Relaxed surfaces of Lu6Pd16In7 (Fm-3m)

Miller indices refer to the conventional cell with roughly a = 12.9 Å. A slab's termination, or an adsorbate's site, needn't be the most stable one. Unless it was free, the lattice is the bulk crystal's, which may come from another functional.

A (110) slab (21 In, 18 Lu and 48 Pd atoms), relaxed in r2SCAN with the first 29 atoms held:
87
Lattice="9.1739 0 0 0 12.9738 0 0 0 27.3335" pbc="T T F"
Pd 4.587 4.422 12.207
Pd 4.587 8.551 12.207
Lu 2.01 0 12.55
Lu 7.163 0 12.55
In 2.293 3.243 12.833
In 6.88 3.243 12.833
Pd 0 4.917 12.76
Pd 0 8.057 12.76
In 2.293 9.73 12.833
In 6.88 9.73 12.833
Pd 4.587 1.57 12.906
Pd 4.587 11.404 12.906
Lu 2.577 6.487 13.116
Lu 6.597 6.487 13.116
Pd 0 2.064 13.459
Pd 0 10.909 13.459
In 0 0 15.127
In 4.587 0 15.127
Pd 2.366 1.57 15.127
Pd 6.808 1.57 15.127
Lu 4.587 3.644 15.127
Pd 1.667 4.422 15.127
Pd 7.507 4.422 15.127
In 0 6.487 15.127
Pd 1.667 8.551 15.127
Pd 7.507 8.551 15.127
Lu 4.587 9.33 15.127
Pd 2.366 11.404 15.127
Pd 6.808 11.404 15.127
Pd 0 1.765 7.956
In 2.316 3.228 8.021
In 6.858 3.228 8.021
In 2.316 9.746 8.021
In 6.858 9.746 8.021
Pd 0 11.208 7.956
Lu 2.445 6.487 8.219
Lu 6.729 6.487 8.219
Pd 4.587 1.581 8.343
Pd 4.587 11.393 8.343
Pd 0 4.721 8.431
Pd 0 8.253 8.431
Lu 2.103 0 8.664
Lu 7.071 0 8.664
Pd 4.587 4.469 8.775
Pd 4.587 8.505 8.775
Pd 2.875 2.083 10.509
Pd 6.299 2.083 10.509
Lu 0 2.777 10.538
Pd 2.234 4.881 10.526
Pd 6.94 4.881 10.526
In 0 6.487 10.529
In 4.587 6.487 10.543
Pd 2.234 8.093 10.526
Pd 6.94 8.093 10.526
Lu 0 10.197 10.538
Pd 2.875 10.891 10.509
Pd 6.299 10.891 10.509
In 4.587 0 10.612
Pd 0 2.066 16.815
Pd 0 10.908 16.815
Lu 2.629 6.487 17.123
Lu 6.545 6.487 17.123
Pd 4.587 1.53 17.399
In 2.32 3.238 17.385
In 6.854 3.238 17.385
In 2.32 9.736 17.385
In 6.854 9.736 17.385
Pd 4.587 11.444 17.399
Pd 0 4.943 17.487
Pd 0 8.031 17.487
Lu 2.015 0 17.778
Lu 7.158 0 17.778
Pd 4.587 4.425 18.084
Pd 4.587 8.549 18.084
Lu 0 2.928 19.548
Pd 2.211 5.007 19.509
Pd 6.963 5.007 19.509
Pd 2.211 7.967 19.509
Pd 6.963 7.967 19.509
Lu 0 10.046 19.548
Pd 2.813 2.095 19.672
Pd 6.361 2.095 19.672
Pd 2.813 10.879 19.672
Pd 6.361 10.879 19.672
In 4.587 0 19.84
In 0 6.487 19.856
In 4.587 6.487 19.93

A (110) slab (21 In, 18 Lu and 48 Pd atoms), relaxed in r2SCAN with the first 35 atoms held:
87
Lattice="9.1739 0 0 0 12.9738 0 0 0 29.0008" pbc="T T F"
Pd 4.587 4.422 12.207
Pd 4.587 8.551 12.207
Lu 2.01 0 12.55
Lu 7.163 0 12.55
In 2.293 3.243 12.833
In 6.88 3.243 12.833
Pd 0 4.917 12.76
Pd 0 8.057 12.76
In 2.293 9.73 12.833
In 6.88 9.73 12.833
Pd 4.587 1.57 12.906
Pd 4.587 11.404 12.906
Lu 2.577 6.487 13.116
Lu 6.597 6.487 13.116
Pd 0 2.064 13.459
Pd 0 10.909 13.459
In 0 0 15.127
In 4.587 0 15.127
Pd 2.366 1.57 15.127
Pd 6.808 1.57 15.127
Lu 4.587 3.644 15.127
Pd 1.667 4.422 15.127
Pd 7.507 4.422 15.127
In 0 6.487 15.127
Pd 1.667 8.551 15.127
Pd 7.507 8.551 15.127
Lu 4.587 9.33 15.127
Pd 2.366 11.404 15.127
Pd 6.808 11.404 15.127
Pd 0 2.064 16.794
Pd 0 10.909 16.794
Lu 2.577 6.487 17.137
Lu 6.597 6.487 17.137
Pd 4.587 1.57 17.347
Pd 4.587 11.404 17.347
In 2.319 9.702 7.998
In 6.854 9.702 7.998
Pd 0 11.129 7.982
In 2.266 3.232 8.079
In 6.908 3.232 8.079
Lu 2.473 6.469 8.211
Lu 6.701 6.469 8.211
Pd 4.587 11.401 8.323
Pd 4.587 1.602 8.362
Pd 0 8.191 8.41
Pd 0 4.762 8.461
Lu 2.12 12.891 8.676
Lu 7.054 12.891 8.676
Pd 4.587 4.455 8.803
Pd 4.587 8.511 8.789
Pd 2.761 2.013 10.488
Pd 6.413 2.013 10.488
Pd 2.232 4.892 10.547
Pd 6.942 4.892 10.547
In 4.587 6.488 10.548
Pd 2.235 8.085 10.524
Pd 6.939 8.085 10.524
Lu 0 10.172 10.537
Pd 2.911 10.861 10.494
Pd 6.263 10.861 10.494
In 4.587 0.016 10.617
Lu 0 2.874 10.578
In 0 6.5 10.551
In 2.337 3.252 17.417
In 6.837 3.252 17.417
Pd 0 4.914 17.495
Pd 0 8.076 17.46
In 2.343 9.798 17.485
In 6.83 9.798 17.485
Lu 1.972 0.051 17.675
Lu 7.202 0.051 17.675
Pd 4.587 8.295 17.727
Pd 4.587 4.468 18.13
Lu 0 2.852 19.549
Pd 2.199 5.016 19.524
Pd 6.974 5.016 19.524
Pd 2.275 8.021 19.53
Pd 6.899 8.021 19.53
Lu 0 9.948 19.628
Pd 2.718 1.931 19.661
Pd 6.456 1.931 19.661
In 0 6.538 19.79
Pd 4.587 9.833 19.827
Pd 2.354 11.294 19.769
Pd 6.82 11.294 19.769
In 4.587 12.875 19.764
In 4.587 6.564 19.978

A (111) slab (14 In, 12 Lu and 32 Pd atoms), relaxed in r2SCAN with the first 22 atoms held:
58
Lattice="9.1739 0 0 -4.5869 7.9448 0 0 0 29.0237" pbc="T T F"
In 4.587 0 12.272
In -2.293 3.972 12.272
In 2.293 3.972 12.272
Pd 4.587 2.648 13.297
Pd 0 3.371 13.464
Pd -1.667 6.259 13.464
Pd 1.667 6.259 13.464
Lu 2.01 1.161 13.913
Lu 7.163 1.161 13.913
Lu 4.587 5.623 13.913
Pd 4.587 0.084 15.11
Pd 2.366 3.93 15.11
Pd 6.808 3.93 15.11
Pd 0 0 15.848
In 0 2.648 16.017
In 4.587 2.648 16.017
In -2.293 6.621 16.017
In 2.293 6.621 16.017
Pd 0 5.297 16.186
Pd 2.366 1.366 16.924
Pd 6.808 1.366 16.924
Pd 4.587 5.212 16.924
Pd 0 2.677 8.041
Pd -2.268 6.606 8.041
Pd 2.268 6.606 8.041
In 2.36 1.362 8.32
In 6.814 1.362 8.32
In 4.587 5.22 8.32
In 0 5.297 8.458
Pd 0 0 8.855
Pd 4.587 2.648 9
Pd -2.193 4.03 9.484
Pd 2.193 4.03 9.484
Pd 0 7.829 9.484
Lu 0 2.288 10.688
Lu -2.606 6.801 10.688
Lu 2.606 6.801 10.688
Pd 2.857 1.65 11.051
Pd 6.317 1.65 11.051
Pd 4.587 4.646 11.051
Pd 0 5.297 11.257
Lu -2.007 4.138 18.101
Lu 2.007 4.138 18.101
Lu 0 7.614 18.101
Pd 0 1.877 18.548
Pd -2.961 7.006 18.548
Pd 2.961 7.006 18.548
Pd 4.587 2.648 18.819
In 2.342 1.352 19.809
In 6.831 1.352 19.809
In 4.587 5.24 19.809
Pd 0 0 20.679
Pd 4.587 0.357 20.884
Pd 2.602 3.794 20.884
Pd 6.572 3.794 20.884
Lu 0 2.95 21.115
Lu -2.032 6.47 21.115
Lu 2.032 6.47 21.115

A (311) slab (21 In, 18 Lu and 48 Pd atoms), relaxed in r2SCAN with the first 32 atoms held:
87
Lattice="9.1739 0 0 -4.5869 15.2131 0 0 0 28.2202" pbc="T T F"
In 4.587 0 12.154
In -2.293 7.607 12.154
In 2.293 7.607 12.154
Pd 0 12.403 12.566
Pd 2.366 4.819 12.69
Pd 6.808 4.819 12.69
Pd 4.587 11.692 12.777
Lu 2.01 1.818 13.011
Lu 7.163 1.818 13.011
Pd 0 6.537 12.954
Lu 0 9.51 13.494
Pd 4.587 6.827 13.637
Pd -1.667 14.333 14.022
Pd 1.667 14.333 14.022
In 0 4.149 14.11
In 4.587 4.149 14.11
In -2.293 11.756 14.11
In 2.293 11.756 14.11
Pd 2.92 9.178 14.199
Pd 6.254 9.178 14.199
Pd 4.587 1.471 14.584
Lu 4.587 14.001 14.726
Lu 2.01 6.48 15.209
Lu 7.163 6.48 15.209
Pd 0 1.761 15.267
Pd 0 11.819 15.444
Pd 2.366 3.479 15.53
Pd 6.808 3.479 15.53
Pd 4.587 11.108 15.655
In 2.293 0.692 16.066
In 6.88 0.692 16.066
In 4.587 8.298 16.066
Pd 4.587 10.062 7.819
Pd -2.328 11.824 8.983
Pd 2.328 11.824 8.983
Lu -2.581 8.806 9.281
Lu 2.581 8.806 9.281
Pd 4.587 13.751 9.336
Pd 0 13.773 9.888
In 0 11.066 10.049
Lu 0 1.182 10.068
In 2.376 3.53 10.101
In 6.798 3.53 10.101
Pd -1.524 6.093 10.163
Pd 1.524 6.093 10.163
In 4.587 11.152 10.185
Pd 2.744 0.844 10.349
Pd 6.43 0.844 10.349
Pd 0 8.416 10.698
Lu 4.587 5.759 10.933
Lu -2.568 13.421 11.299
Lu 2.568 13.421 11.299
Pd 0 3.668 11.428
Pd 4.587 8.74 11.397
Pd 4.587 2.811 11.627
Pd -2.166 10.406 11.631
Pd 2.166 10.406 11.631
Pd 0 4.899 16.64
Pd 4.587 5.462 16.559
Pd -2.376 13.112 16.586
Pd 2.376 13.112 16.586
Pd 0 14.745 16.781
Lu -1.989 10.105 16.905
Lu 1.989 10.105 16.905
Lu 4.587 2.544 17.31
Pd 4.587 15.15 17.508
Pd 2.831 7.468 17.923
Pd 6.343 7.468 17.923
In 4.587 12.44 18.024
Pd 1.778 2.235 18.139
Pd 7.396 2.235 18.139
In 0 12.38 18.058
In 2.389 4.834 18.158
In 6.785 4.834 18.158
Lu 0 7.094 18.43
Pd 4.587 9.776 18.433
Lu -2.018 14.751 19.022
Lu 2.018 14.751 19.022
Pd 0 9.877 19.121
Pd 0 4.13 19.233
Pd -2.319 11.757 19.305
Pd 2.319 11.757 19.305
In 0 1.498 20.032
In -2.446 9.129 20.024
In 2.446 9.129 20.024
Pd 4.587 14.038 20.158
Pd 0 13.404 20.438

A (100) slab (14 In, 12 Lu and 32 Pd atoms), relaxed in r2SCAN with the first 22 atoms held:
58
Lattice="9.1739 0 0 0 9.1739 0 0 0 27.8135" pbc="T T F"
Pd 2.221 0 12.434
Pd 6.953 0 12.434
Pd 0 2.221 12.434
Pd 0 6.953 12.434
Pd 4.587 1.667 12.928
Pd 1.667 4.587 12.928
Pd 7.507 4.587 12.928
Pd 4.587 7.507 12.928
Lu 4.587 4.587 13.707
In 2.293 2.293 14.107
In 6.88 2.293 14.107
In 2.293 6.88 14.107
In 6.88 6.88 14.107
Lu 0 0 14.507
Pd 2.92 0 15.286
Pd 6.254 0 15.286
Pd 0 2.92 15.286
Pd 0 6.254 15.286
Pd 4.587 2.366 15.78
Pd 2.366 4.587 15.78
Pd 6.808 4.587 15.78
Pd 4.587 6.808 15.78
In 2.148 2.148 7.658
In 7.025 2.148 7.658
In 2.148 7.025 7.658
In 7.025 7.025 7.658
Lu 4.587 4.587 8.412
Pd 4.587 1.797 8.813
Pd 1.797 4.587 8.813
Pd 7.376 4.587 8.813
Pd 4.587 7.376 8.813
Pd 2.257 0 9.351
Pd 6.917 0 9.351
Pd 0 2.257 9.351
Pd 0 6.917 9.351
In 0 0 10.843
In 4.587 0 10.819
In 0 4.587 10.819
Lu 2.599 2.599 10.892
Lu 6.574 2.599 10.892
Lu 2.599 6.574 10.892
Lu 6.574 6.574 10.892
In 4.587 0 17.377
Lu 2.055 2.055 17.408
Lu 7.119 2.055 17.408
In 0 4.587 17.377
In 4.587 4.587 17.436
Lu 2.055 7.119 17.408
Lu 7.119 7.119 17.408
Pd 4.587 2.267 18.823
Pd 2.267 4.587 18.823
Pd 6.907 4.587 18.823
Pd 4.587 6.907 18.823
Pd 2.681 0 19.279
Pd 6.493 0 19.279
Pd 0 2.681 19.279
Pd 0 6.493 19.279
Lu 0 0 19.704
